Relaxed point defects in BaSi2S5 (R-3c)

Each is one defect in a periodic cell, named by the atoms that it adds and removes. Nearby atoms may have rearranged, and its site needn't be the most stable one. Unless it was free, the lattice is the bulk crystal's, which may come from another functional.

Ag in place of one Ba atom (AgBa7S40Si16, charge -1), loosely relaxed in r2SCAN:
64
Lattice="-5.212 -9.0275 0 -10.4241 0 0 -5.212 -3.0092 -17.2168" pbc="T T T"
S -10.241 -8.08 -16.868
S -12.298 -5.197 -16.872
S -8.792 -4.863 -16.877
Si -10.442 -6.054 -16.212
Si -17.277 -10.203 -15.411
Si -13.852 -9.866 -15.374
Si -15.852 -7.076 -15.428
S -18.882 -11.291 -14.719
S -12.111 -10.734 -14.683
S -17.512 -8.204 -14.668
S -15.999 -5.132 -14.735
S -15.473 -11.058 -14.626
S -14.02 -7.865 -14.618
S -10.455 -6.059 -14.14
Ba -8.098 -4.137 -12.955
Ba -9.942 -9.055 -12.862
Ba -13.311 -4.973 -12.936
S -5.267 -3.071 -11.682
S -13.994 -10.188 -11.213
S -17.493 -9.844 -11.189
S -10.761 -3.891 -11.173
S -12.084 -7.349 -11.066
S -15.456 -6.999 -11.124
S -8.474 -6.766 -11.042
Si -10.623 -1.961 -10.462
Si -13.835 -8.21 -10.405
Si -6.851 -7.862 -10.387
Si -5.24 -3.044 -9.614
S -10.225 -10.032 -9.013
S -14.031 -4.243 -8.928
S -7.113 -3.845 -8.904
Ba -10.465 -5.789 -8.541
S -13.775 -8.244 -8.279
S -6.867 -7.889 -8.254
S -10.634 -2.062 -8.336
Si -15.626 -9.081 -7.607
Si -10.138 -10.04 -6.871
Si -14.013 -4.167 -6.778
Si -7.027 -3.762 -6.762
S -10.047 -8.08 -6.215
S -12.443 -5.295 -6.111
S -3.308 -2.15 -6.09
S -6.798 -1.747 -6.1
S -5.439 -4.984 -6.02
S -8.814 -4.464 -5.979
S -15.625 -9.091 -5.541
Ag -9.452 -2.322 -4.796
Ba -12.724 -7.904 -4.26
Ba -7.591 -7.091 -4.266
S -10.397 -6.073 -3.048
S -5.429 -1.046 -2.551
S -4.86 -6.946 -2.479
S -6.879 -4.241 -2.511
S -3.344 -3.882 -2.548
S -8.785 -1.366 -2.489
S -2.049 -0.728 -2.483
Si -4.992 -4.992 -1.796
Si -7.037 -2.23 -1.798
Si -3.593 -1.885 -1.816
Si -10.421 -6.059 -1.007
S -12.087 -7.239 -0.322
S -8.576 -6.889 -0.278
S -10.626 -4.022 -0.332
Ba -0.103 -0.055 -0.043

Ag in place of one Ba atom (AgBa7S40Si16, charge +1), loosely relaxed in r2SCAN:
64
Lattice="-5.212 -9.0275 0 -10.4241 0 0 -5.212 -3.0092 -17.2168" pbc="T T T"
S -12.163 -5.086 -17.016
Ba -15.606 -3.428 -17.016
S -10.209 -8.038 -16.793
Si -10.241 -5.917 -16.469
Si -17.214 -10.229 -15.44
Si -13.8 -9.943 -15.376
Si -15.749 -7.127 -15.273
S -18.86 -11.287 -14.79
S -15.441 -11.144 -14.695
S -12.058 -10.83 -14.71
S -17.43 -8.267 -14.619
S -13.904 -7.951 -14.567
S -15.934 -5.218 -14.501
S -10.031 -5.725 -14.431
Ba -9.878 -8.878 -13.095
Ba -13.066 -4.829 -12.986
Ba -7.88 -3.977 -12.556
S -4.936 -2.812 -11.549
S -12.056 -7.314 -11.254
S -14.024 -10.08 -11.208
S -15.464 -6.87 -11.182
S -17.508 -9.748 -11.029
S -8.512 -6.712 -10.977
S -10.726 -3.794 -10.957
Si -13.826 -8.078 -10.502
Si -6.831 -7.734 -10.339
Si -10.605 -1.827 -10.315
Si -5.051 -2.83 -9.493
S -6.922 -3.73 -8.998
S -10.011 -9.847 -8.728
S -13.825 -3.962 -8.669
Ba -10.777 -6.003 -8.571
S -13.661 -7.985 -8.376
S -6.755 -7.605 -8.202
S -10.502 -1.806 -8.188
Si -15.501 -8.789 -7.571
Si -7.081 -3.665 -6.878
Si -10.444 -9.833 -6.654
Si -13.993 -4.162 -6.567
S -8.844 -4.559 -6.29
S -7.095 -1.651 -6.172
S -10.358 -7.945 -5.905
S -5.496 -4.745 -5.892
S -3.341 -1.921 -5.911
S -12.414 -5.167 -5.83
S -15.466 -8.733 -5.524
Ba -7.576 -7.035 -4.619
Ag -9.615 -3.656 -4.005
S -2.591 -1.554 -3.991
Ba -12.93 -7.747 -3.862
S -10.373 -5.949 -3.02
S -5.749 -1.463 -3.033
S -3.726 -4.456 -2.783
S -9.028 -1.606 -2.562
Si -3.946 -2.384 -2.452
S -7.207 -4.534 -2.326
S -5.335 -7.325 -2.202
Si -7.263 -2.447 -1.879
Si -5.327 -5.328 -1.653
Si -10.348 -5.985 -0.953
S -12.055 -7.158 -0.367
S -3.449 -1.876 -0.427
S -8.557 -6.942 -0.287
S -10.544 -3.983 -0.192

Ag in place of one Ba atom (AgBa7S40Si16, charge -3), relaxed in r2SCAN:
64
Lattice="-5.212 -9.0275 0 -10.4241 0 0 -5.212 -3.0092 -17.2168" pbc="T T T"
S -8.749 -4.854 -16.953
S -12.252 -5.156 -16.882
S -10.232 -8.053 -16.805
Si -10.408 -6.009 -16.198
Si -17.34 -10.243 -15.544
Si -13.905 -9.983 -15.377
Si -15.798 -7.133 -15.34
S -19.013 -11.328 -15.051
S -15.576 -11.184 -14.775
S -12.204 -10.917 -14.679
S -17.506 -8.272 -14.716
S -14 -8.005 -14.57
S -15.955 -5.219 -14.596
S -10.442 -5.99 -14.143
Ba -9.888 -9.093 -12.931
Ba -8.175 -4.203 -12.641
Ba -13.147 -4.62 -12.532
S -17.934 -10.68 -11.746
S -5.449 -2.988 -11.609
S -14.264 -10.081 -11.347
S -12.004 -7.426 -11.132
S -8.303 -7.054 -11.073
S -15.358 -6.801 -11.149
S -10.594 -3.843 -10.814
Si -16.239 -10.593 -10.53
Si -13.849 -8.16 -10.526
Si -16.995 -8.057 -10.315
Si -5.269 -2.949 -9.558
S -10.131 -9.964 -8.899
S -14.073 -4.199 -8.929
S -7.15 -3.684 -8.828
Ba -10.306 -6.042 -8.694
S -13.74 -8.254 -8.372
S -10.892 -1.831 -8.359
S -6.747 -7.519 -8.159
Si -15.659 -8.916 -7.626
Si -10.092 -10.034 -6.765
Si -13.973 -4.15 -6.789
Si -7.009 -3.707 -6.705
S -12.402 -5.314 -6.196
S -10.012 -8.089 -6.071
S -5.404 -4.926 -5.974
S -8.793 -4.441 -5.957
S -3.272 -2.166 -6.003
S -6.765 -1.709 -5.994
S -15.5 -8.957 -5.532
Ag -9.521 -2.26 -4.902
Ba -7.491 -7.063 -4.366
Ba -12.693 -7.814 -4.178
S -10.29 -5.968 -3.077
S -5.422 -1.083 -2.605
S -2.051 -0.81 -2.636
S -6.895 -4.269 -2.461
S -3.374 -3.954 -2.542
S -8.769 -1.365 -2.489
S -4.911 -7 -2.358
Si -3.587 -1.924 -1.889
Si -7.029 -2.233 -1.797
Si -5.019 -5.032 -1.726
Si -10.344 -6.011 -1.037
S -12.065 -7.149 -0.464
S -8.548 -6.923 -0.295
S -10.52 -4.002 -0.263
Ba -0.312 -0.339 -0.025

Ag in place of one Ba atom (AgBa7S40Si16, charge -2, atomic moments summing to 0.3 μB), loosely relaxed in r2SCAN:
64
Lattice="-5.212 -9.0275 0 -10.4241 0 0 -5.212 -3.0092 -17.2168" pbc="T T T"
S -10.248 -8.098 -16.894
S -12.307 -5.222 -16.876
S -8.8 -4.891 -16.871
Si -10.454 -6.078 -16.209
Si -17.292 -10.192 -15.387
Si -15.825 -7.082 -15.445
Si -13.863 -9.897 -15.342
S -15.959 -5.128 -14.779
S -18.914 -11.255 -14.697
S -17.503 -8.18 -14.682
S -15.502 -11.061 -14.588
S -12.128 -10.77 -14.648
S -14.004 -7.882 -14.628
S -10.474 -6.09 -14.142
Ba -8.096 -4.222 -12.892
Ba -13.286 -4.929 -12.846
Ba -9.97 -9.039 -12.731
S -5.296 -3.074 -11.673
S -13.975 -10.179 -11.231
S -17.537 -9.876 -11.221
S -15.441 -6.931 -11.178
S -10.737 -3.837 -11.149
S -12.125 -7.337 -11.045
S -8.381 -6.831 -10.999
Si -13.931 -8.213 -10.388
Si -10.615 -1.852 -10.431
Si -6.702 -7.963 -10.321
Si -5.262 -3.044 -9.607
S -10.25 -10.028 -9.019
S -14.042 -4.229 -8.933
S -7.125 -3.844 -8.882
Ba -10.454 -5.823 -8.637
S -13.762 -8.197 -8.269
S -10.636 -2.073 -8.318
S -6.902 -7.832 -8.187
Si -15.639 -9.053 -7.715
Si -10.149 -10.024 -6.879
Si -13.992 -4.143 -6.787
Si -7.026 -3.761 -6.744
S -10.081 -8.065 -6.228
S -12.408 -5.252 -6.132
S -3.304 -2.118 -6.109
S -6.797 -1.741 -6.093
S -5.413 -4.956 -6.006
S -8.803 -4.464 -5.952
S -15.606 -9.075 -5.595
Ag -9.464 -2.282 -4.85
Ba -12.766 -7.904 -4.358
Ba -7.555 -7.142 -4.382
S -10.378 -6.172 -3.05
S -3.352 -3.871 -2.56
S -4.862 -6.938 -2.518
S -6.888 -4.238 -2.526
S -8.788 -1.355 -2.494
S -5.432 -1.038 -2.534
S -2.047 -0.715 -2.456
Si -5.001 -4.99 -1.821
Si -7.046 -2.227 -1.803
Si -3.594 -1.877 -1.809
Si -10.415 -6.115 -1.01
S -10.595 -4.07 -0.356
S -12.095 -7.264 -0.3
S -8.589 -6.958 -0.249
Ba -5.299 -9.003 -0.029

Ag in place of one Ba atom (AgBa7S40Si16, atomic moments summing to 0.7 μB), loosely relaxed in r2SCAN:
64
Lattice="-5.212 -9.0275 0 -10.4241 0 0 -5.212 -3.0092 -17.2168" pbc="T T T"
S -8.738 -4.804 -17.037
S -10.196 -8.032 -16.766
S -12.227 -5.149 -16.843
Si -10.335 -5.968 -16.213
Si -17.339 -10.134 -15.662
Si -13.933 -9.912 -15.371
Si -15.828 -7.053 -15.333
S -19.019 -11.204 -15.139
S -15.629 -11.103 -14.831
S -17.559 -8.184 -14.795
S -12.256 -10.865 -14.64
S -15.999 -5.137 -14.59
S -14.056 -7.939 -14.533
S -10.257 -5.88 -14.154
Ba -9.985 -8.994 -13.108
Ba -13.122 -4.698 -13.114
Ba -7.938 -4.154 -12.511
S -5.079 -2.914 -11.645
S -12.241 -7.326 -11.376
S -14.131 -10.173 -11.291
S -15.646 -6.998 -11.225
S -17.605 -9.928 -11.038
S -10.767 -3.931 -10.975
S -8.64 -6.902 -10.937
Si -13.958 -8.16 -10.593
Si -6.946 -7.916 -10.325
Si -10.663 -1.965 -10.344
Si -5.136 -2.94 -9.576
S -7.023 -3.826 -9.009
S -10.23 -9.948 -8.873
S -13.934 -4.126 -8.853
Ba -10.881 -6.191 -8.613
S -13.745 -8.1 -8.468
S -6.836 -7.82 -8.19
S -10.525 -1.967 -8.225
Si -15.528 -8.955 -7.606
Si -7.041 -3.785 -6.867
Si -10.264 -10.065 -6.735
Si -14.016 -4.108 -6.704
S -8.838 -4.651 -6.223
S -6.979 -1.794 -6.121
S -10.196 -8.118 -6.029
S -12.453 -5.225 -5.994
S -5.464 -4.969 -6.048
S -3.411 -2.118 -5.934
S -15.384 -8.935 -5.559
Ba -7.446 -7.23 -4.541
Ba -12.756 -7.791 -4.074
Ag -9.29 -3.421 -4.105
S -10.196 -5.695 -3.124
S -5.497 -1.133 -2.654
S -2.088 -0.855 -2.746
S -3.384 -3.998 -2.569
S -8.844 -1.558 -2.507
S -6.888 -4.333 -2.409
S -4.941 -7.051 -2.311
Si -3.62 -1.957 -1.964
Si -7.039 -2.305 -1.752
Si -4.988 -5.081 -1.689
Si -10.263 -5.824 -1.03
S -11.999 -7.008 -0.596
S -8.508 -6.795 -0.289
S -10.493 -3.848 -0.249
Ba -0.469 -0.264 -0.053

Ag in place of one Ba atom (AgBa7S40Si16, charge +2, atomic moments summing to 0.7 μB), loosely relaxed in r2SCAN:
64
Lattice="-5.212 -9.0275 0 -10.4241 0 0 -5.212 -3.0092 -17.2168" pbc="T T T"
Ba -15.816 -3.612 -17.196
S -8.741 -4.999 -17.048
S -12.238 -5.195 -16.946
S -10.322 -8.156 -16.706
Si -10.417 -6.074 -16.232
Si -17.283 -10.348 -15.578
Si -13.857 -10.059 -15.562
Si -15.788 -7.241 -15.288
S -18.908 -11.44 -14.956
S -15.486 -11.293 -14.914
S -12.114 -10.946 -14.91
S -17.471 -8.406 -14.695
S -13.948 -8.12 -14.653
S -15.929 -5.341 -14.503
S -10.354 -5.967 -14.175
Ba -9.947 -9.079 -13.263
Ba -13.13 -4.893 -12.933
Ba -8.022 -4.095 -12.933
S -5.124 -2.947 -11.682
S -8.198 -6.893 -11.37
S -17.274 -9.932 -11.205
S -11.835 -7.41 -11.197
S -15.178 -7.034 -11.213
S -13.76 -10.298 -11.124
S -10.606 -3.946 -10.987
Si -13.576 -8.265 -10.57
Si -17.03 -7.919 -10.566
Si -10.439 -1.989 -10.361
Si -5.255 -2.849 -9.642
S -10.418 -9.848 -8.858
S -6.96 -3.912 -8.933
Ba -9.824 -6.126 -8.795
S -13.847 -3.717 -8.843
S -6.646 -7.726 -8.422
S -13.596 -8.132 -8.343
S -10.416 -1.956 -8.222
Si -15.549 -8.959 -7.563
Si -11.842 -9.296 -7.381
Si -7.054 -3.753 -6.804
Si -3.709 -3.356 -6.809
S -10.983 -7.776 -6.286
S -7.501 -1.739 -6.151
S -8.548 -4.965 -6.121
S -3.094 -1.467 -6.051
S -5.222 -4.371 -5.811
S -12.294 -3.089 -5.685
S -15.543 -8.697 -5.544
Ba -7.701 -7.294 -4.125
Ba -12.882 -7.955 -3.733
Ag -10.931 -3.258 -3.16
S -10.466 -5.746 -3.149
S -5.434 -1.38 -2.789
S -1.981 -1.268 -2.73
S -8.843 -1.623 -2.56
S -3.498 -4.303 -2.506
S -6.989 -4.492 -2.415
S -5.143 -7.279 -2.188
Si -3.651 -2.247 -1.942
Si -7.076 -2.44 -1.846
Si -5.175 -5.293 -1.609
Si -10.432 -5.977 -1.068
S -12.127 -7.158 -0.508
S -8.629 -6.969 -0.493
S -10.556 -4.024 -0.209

Ag in place of one Ba atom (AgBa7S40Si16, charge +3), loosely relaxed in r2SCAN:
64
Lattice="-5.212 -9.0275 0 -10.4241 0 0 -5.212 -3.0092 -17.2168" pbc="T T T"
Ba -15.811 -3.575 -17.175
S -8.768 -5.014 -17.067
S -12.27 -5.234 -16.939
S -10.308 -8.185 -16.702
Si -10.431 -6.098 -16.234
Si -17.283 -10.333 -15.6
Si -13.858 -10.062 -15.574
Si -15.796 -7.235 -15.3
S -18.901 -11.43 -14.976
S -15.493 -11.286 -14.936
S -12.118 -10.933 -14.903
S -17.486 -8.387 -14.729
S -13.943 -8.11 -14.691
S -15.927 -5.338 -14.516
S -10.346 -5.976 -14.183
Ba -9.919 -9.084 -13.218
Ba -13.117 -4.897 -12.936
Ba -8.007 -4.094 -12.911
S -5.089 -2.946 -11.655
S -8.189 -6.881 -11.341
S -17.288 -9.927 -11.186
S -11.821 -7.429 -11.183
S -15.172 -7.038 -11.206
S -13.767 -10.304 -11.132
S -10.615 -3.95 -11.011
Si -13.571 -8.275 -10.57
Si -17.022 -7.917 -10.549
Si -10.446 -1.998 -10.377
Si -5.214 -2.844 -9.615
S -6.939 -3.878 -8.916
S -10.347 -9.846 -8.803
Ba -9.841 -6.09 -8.802
S -13.82 -3.739 -8.799
S -6.621 -7.735 -8.398
S -13.576 -8.139 -8.341
S -10.391 -1.983 -8.232
Si -15.525 -8.988 -7.566
Si -11.817 -9.271 -7.377
Si -7.042 -3.707 -6.793
Si -3.697 -3.336 -6.777
S -10.974 -7.737 -6.281
S -8.562 -4.899 -6.127
S -7.49 -1.698 -6.138
S -3.105 -1.423 -6.058
S -5.218 -4.328 -5.768
S -12.25 -2.99 -5.679
S -15.538 -8.757 -5.539
Ba -7.66 -7.246 -4.247
Ba -12.889 -8.023 -3.758
S -10.463 -5.704 -3.162
Ag -11.099 -3.311 -3.089
S -5.496 -1.4 -2.791
S -2.008 -1.292 -2.735
S -3.533 -4.305 -2.558
S -8.912 -1.709 -2.567
S -7.003 -4.539 -2.393
S -5.146 -7.299 -2.212
Si -3.711 -2.26 -1.949
Si -7.122 -2.488 -1.833
Si -5.177 -5.327 -1.593
Si -10.412 -5.974 -1.073
S -12.127 -7.133 -0.54
S -8.623 -6.998 -0.515
S -10.493 -4.006 -0.236
